Relaxed structures: R-3m NiBr2(0001) on Fd-3m Si(110)

11 cells of NiBr2(0001) on 6 of Si(110), with [5-4-10] along [1-1-1]; the film is strained by +2.7% and −3.6% in the plane and +0.5% along its normal. The learned potential PET-MAD placed the film on the substrate, for up to three pairs of terminations. DFT then relaxed up to 6 Å on each side of the interface, with the rest of the substrate held and the rest of the film rigid, and the same atoms of each slab alone.

The interface (66 Br, 12 H, 33 Ni and 144 Si atoms), relaxed in r2SCAN+rVV10:
255
Lattice="7.6806 5.431 0 -7.6806 10.862 0 0 0 56" pbc="T T F"
H 0.008 2.223 7.567
H -1.909 4.58 7.567
H 1.932 4.58 7.567
H 5.772 4.58 7.567
H -3.832 7.654 7.567
H 0.008 7.654 7.567
H 3.848 7.654 7.567
H -5.749 10.012 7.567
H -1.909 10.011 7.567
H 1.932 10.011 7.567
H -3.832 13.085 7.567
H 0.008 13.085 7.567
Si 0.008 1.355 8.784
Si -1.913 5.451 8.782
Si 1.927 5.451 8.782
Si 5.768 5.451 8.782
Si -3.832 6.786 8.784
Si 0.008 6.786 8.784
Si 3.849 6.786 8.784
Si -5.753 10.882 8.782
Si -1.913 10.882 8.782
Si 1.928 10.882 8.782
Si -3.832 12.217 8.784
Si 0.008 12.217 8.784
Si 0.006 2.723 10.683
Si 3.846 2.723 10.683
Si -1.913 4.077 10.681
Si 1.927 4.077 10.681
Si 5.767 4.077 10.681
Si -3.834 8.154 10.683
Si 0.006 8.154 10.683
Si 3.846 8.154 10.683
Si -5.754 9.508 10.681
Si -1.914 9.508 10.681
Si 1.927 9.508 10.681
Si 0.006 13.585 10.683
Si 0.004 1.359 12.595
Si -1.918 5.435 12.597
Si 1.922 5.435 12.597
Si 5.763 5.435 12.597
Si -3.836 6.79 12.595
Si 0.004 6.79 12.595
Si 3.844 6.79 12.595
Si -5.758 10.866 12.597
Si -1.918 10.866 12.597
Si 1.922 10.866 12.597
Si -3.836 12.221 12.595
Si 0.004 12.221 12.595
Si 0 2.716 14.51
Si 3.84 2.716 14.51
Si -1.92 4.073 14.51
Si 1.92 4.073 14.51
Si 5.76 4.073 14.51
Si -3.84 8.147 14.51
Si 0 8.146 14.51
Si 3.84 8.146 14.51
Si -5.76 9.504 14.51
Si -1.92 9.504 14.51
Si 1.92 9.504 14.51
Si 0 13.578 14.51
Si 0 1.358 16.43
Si -1.92 5.431 16.43
Si 1.92 5.431 16.43
Si 5.76 5.431 16.43
Si -3.84 6.789 16.43
Si 0 6.789 16.43
Si 3.84 6.789 16.43
Si -5.76 10.862 16.43
Si -1.92 10.862 16.43
Si 1.92 10.862 16.43
Si -3.84 12.22 16.43
Si 0 12.22 16.43
Si 0 2.716 18.35
Si 3.84 2.715 18.35
Si -1.92 4.073 18.35
Si 1.92 4.073 18.35
Si 5.76 4.073 18.35
Si -3.84 8.147 18.35
Si 0 8.146 18.35
Si 3.84 8.146 18.35
Si -5.76 9.504 18.35
Si -1.92 9.504 18.35
Si 1.92 9.504 18.35
Si 0 13.578 18.35
Si 0 1.358 20.27
Si -1.92 5.431 20.27
Si 1.92 5.431 20.27
Si 5.76 5.431 20.27
Si -3.84 6.789 20.27
Si 0 6.789 20.27
Si 3.84 6.789 20.27
Si -5.76 10.862 20.27
Si -1.92 10.862 20.27
Si 1.92 10.862 20.27
Si -3.84 12.22 20.27
Si 0 12.22 20.27
Si 0 2.716 22.191
Si 3.84 2.715 22.191
Si -1.92 4.073 22.191
Si 1.92 4.073 22.191
Si 5.76 4.073 22.191
Si -3.84 8.147 22.191
Si 0 8.146 22.191
Si 3.84 8.146 22.191
Si -5.76 9.504 22.191
Si -1.92 9.504 22.191
Si 1.92 9.504 22.191
Si 0 13.578 22.191
Si 0 1.358 24.111
Si -1.92 5.431 24.111
Si 1.92 5.431 24.111
Si 5.76 5.431 24.111
Si -3.84 6.789 24.111
Si 0 6.789 24.111
Si 3.84 6.789 24.111
Si -5.76 10.862 24.111
Si -1.92 10.862 24.111
Si 1.92 10.862 24.111
Si -3.84 12.22 24.111
Si 0 12.22 24.111
Si 0.004 2.734 26.023
Si 3.835 2.718 26.047
Si -1.937 4.064 26.025
Si 1.922 4.089 26.05
Si -3.845 8.131 26.049
Si -5.764 9.485 26.018
Si -1.922 9.5 26.048
Si 1.909 9.493 26.027
Si 5.764 4.086 26.054
Si -0.002 8.123 26.052
Si 3.828 8.129 26.052
Si -0.004 13.565 26.052
Si -1.946 5.476 27.92
Si 0.021 1.372 27.959
Si 1.913 5.385 28.014
Si 5.751 5.514 27.962
Si -3.869 6.807 27.997
Si -0.002 6.786 28
Si 3.795 6.832 28.026
Si -5.779 10.847 27.96
Si -1.893 10.91 27.982
Si 1.909 10.869 27.96
Si -3.862 12.181 27.977
Si 0.022 12.272 28.023
Si -5.785 9.044 29.418
Si -1.909 9.071 29.381
Si 1.913 9.072 29.429
Si 0.126 3.08 29.541
Si 3.715 3.059 29.518
Si -2.049 3.785 29.497
Si -1.801 14.644 29.498
Si -0.013 7.921 30.09
Si -3.836 7.953 30.073
Si 1.937 4.412 30.208
Si 3.796 7.918 30.163
Si 0.018 13.326 30.169
Br -0.242 1.678 33.336
Br -5.133 10.066 33.343
Br -1.635 11.05 33.347
Br 3.254 2.656 33.358
Br 0.439 5.14 33.384
Br 3.949 6.1 33.377
Br -2.324 7.597 33.382
Br 1.171 8.591 33.39
Br 4.651 9.586 33.371
Br 1.859 12.038 33.362
Br -0.95 14.521 33.376
Ni 1.162 3.163 34.789
Ni 4.656 4.149 34.812
Ni -1.622 5.632 34.818
Ni 1.869 6.613 34.809
Ni 5.354 7.604 34.788
Ni -4.413 8.094 34.788
Ni -0.924 9.085 34.805
Ni 2.568 10.079 34.813
Ni -7.212 10.572 34.791
Ni -3.717 11.55 34.785
Ni -0.223 12.537 34.786
Br -0.911 3.65 36.221
Br 2.575 4.638 36.225
Br 6.077 5.64 36.221
Br -3.706 6.137 36.232
Br -0.207 7.121 36.237
Br 3.286 8.102 36.226
Br -3.013 9.59 36.215
Br 0.48 10.58 36.224
Br -5.798 12.054 36.207
Br -2.306 13.031 36.216
Br 1.184 14.031 36.209
Br 1.099 3.136 39.474
Br 4.59 4.123 39.474
Br -1.694 5.605 39.474
Br 1.797 6.592 39.474
Br 5.288 7.579 39.474
Br -4.487 8.073 39.474
Br -0.996 9.061 39.474
Br 2.495 10.048 39.474
Br -7.28 10.542 39.474
Br -3.789 11.529 39.474
Br -0.298 12.517 39.474
Ni -0.996 3.63 40.9
Ni 2.496 4.617 40.9
Ni 5.987 5.604 40.9
Ni -3.789 6.098 40.9
Ni -0.298 7.086 40.9
Ni 3.194 8.073 40.9
Ni -3.09 9.554 40.9
Ni 0.401 10.542 40.9
Ni -5.883 12.023 40.9
Ni -2.392 13.01 40.9
Ni 1.099 13.998 40.9
Br -0.297 1.655 42.326
Br 3.194 2.642 42.326
Br 0.401 5.111 42.326
Br 3.892 6.098 42.326
Br -2.392 7.579 42.326
Br 1.099 8.567 42.326
Br 4.59 9.554 42.326
Br -5.185 10.048 42.326
Br -1.694 11.036 42.326
Br 1.797 12.023 42.326
Br -0.996 14.492 42.326
Br -0.996 3.63 45.576
Br 2.496 4.617 45.576
Br 5.987 5.604 45.576
Br -3.789 6.098 45.576
Br -0.298 7.086 45.576
Br 3.194 8.073 45.576
Br -3.09 9.554 45.576
Br 0.401 10.542 45.576
Br -5.883 12.023 45.576
Br -2.392 13.01 45.576
Br 1.099 13.998 45.576
Ni -0.297 1.655 47.002
Ni 3.194 2.642 47.002
Ni 0.401 5.111 47.002
Ni 3.892 6.098 47.002
Ni -2.392 7.579 47.002
Ni 1.099 8.567 47.002
Ni 4.59 9.554 47.002
Ni -5.185 10.048 47.002
Ni -1.694 11.036 47.002
Ni 1.797 12.023 47.002
Ni -0.996 14.492 47.002
Br 1.099 3.136 48.428
Br 4.59 4.123 48.428
Br -1.694 5.605 48.428
Br 1.797 6.592 48.428
Br 5.288 7.579 48.428
Br -4.487 8.073 48.428
Br -0.996 9.061 48.428
Br 2.495 10.048 48.428
Br -7.28 10.542 48.428
Br -3.789 11.529 48.428
Br -0.298 12.517 48.428

The strained slab of R-3m NiBr2(0001) alone (66 Br and 33 Ni atoms), relaxed in r2SCAN+rVV10:
99
Lattice="7.6806 5.431 0 -7.6806 10.862 0 0 0 28.8" pbc="T T F"
Br -0.23 1.678 6.872
Br 3.262 2.666 6.872
Br 0.469 5.134 6.872
Br 3.96 6.122 6.872
Br -2.324 7.603 6.872
Br 1.167 8.59 6.872
Br 4.658 9.578 6.872
Br -5.117 10.072 6.872
Br -1.626 11.059 6.872
Br 1.865 12.046 6.872
Br -0.928 14.515 6.872
Ni 1.167 3.159 8.298
Ni 4.658 4.147 8.298
Ni -1.626 5.628 8.298
Ni 1.865 6.615 8.298
Ni 5.356 7.603 8.298
Ni -4.419 8.097 8.298
Ni -0.928 9.084 8.298
Ni 2.563 10.072 8.298
Ni -7.212 10.565 8.298
Ni -3.721 11.553 8.298
Ni -0.23 12.54 8.298
Br -0.928 3.653 9.725
Br 2.563 4.641 9.725
Br 6.054 5.628 9.725
Br -3.721 6.122 9.725
Br -0.23 7.109 9.725
Br 3.261 8.097 9.725
Br -3.023 9.578 9.725
Br 0.469 10.565 9.725
Br -5.816 12.047 9.725
Br -2.324 13.034 9.725
Br 1.167 14.021 9.725
Br 1.167 3.159 12.974
Br 4.658 4.147 12.974
Br -1.626 5.628 12.974
Br 1.865 6.615 12.974
Br 5.356 7.603 12.974
Br -4.419 8.097 12.974
Br -0.928 9.084 12.974
Br 2.563 10.072 12.974
Br -7.212 10.565 12.974
Br -3.721 11.553 12.974
Br -0.23 12.54 12.974
Ni -0.928 3.653 14.4
Ni 2.563 4.641 14.4
Ni 6.054 5.628 14.4
Ni -3.721 6.122 14.4
Ni -0.23 7.109 14.4
Ni 3.261 8.097 14.4
Ni -3.023 9.578 14.4
Ni 0.469 10.565 14.4
Ni -5.816 12.047 14.4
Ni -2.324 13.034 14.4
Ni 1.167 14.021 14.4
Br -0.23 1.678 15.826
Br 3.262 2.666 15.826
Br 0.469 5.134 15.826
Br 3.96 6.122 15.826
Br -2.324 7.603 15.826
Br 1.167 8.59 15.826
Br 4.658 9.578 15.826
Br -5.117 10.072 15.826
Br -1.626 11.059 15.826
Br 1.865 12.046 15.826
Br -0.928 14.515 15.826
Br -0.928 3.653 19.076
Br 2.563 4.641 19.076
Br 6.054 5.628 19.076
Br -3.721 6.122 19.076
Br -0.23 7.109 19.076
Br 3.261 8.097 19.076
Br -3.023 9.578 19.076
Br 0.469 10.565 19.076
Br -5.816 12.047 19.076
Br -2.324 13.034 19.076
Br 1.167 14.021 19.076
Ni -0.23 1.678 20.502
Ni 3.262 2.666 20.502
Ni 0.469 5.134 20.502
Ni 3.96 6.122 20.502
Ni -2.324 7.603 20.502
Ni 1.167 8.59 20.502
Ni 4.658 9.578 20.502
Ni -5.117 10.072 20.502
Ni -1.626 11.059 20.502
Ni 1.865 12.046 20.502
Ni -0.928 14.515 20.502
Br 1.167 3.159 21.928
Br 4.658 4.147 21.928
Br -1.626 5.628 21.928
Br 1.865 6.615 21.928
Br 5.356 7.603 21.928
Br -4.419 8.097 21.928
Br -0.928 9.084 21.928
Br 2.563 10.072 21.928
Br -7.212 10.565 21.928
Br -3.721 11.553 21.928
Br -0.23 12.54 21.928
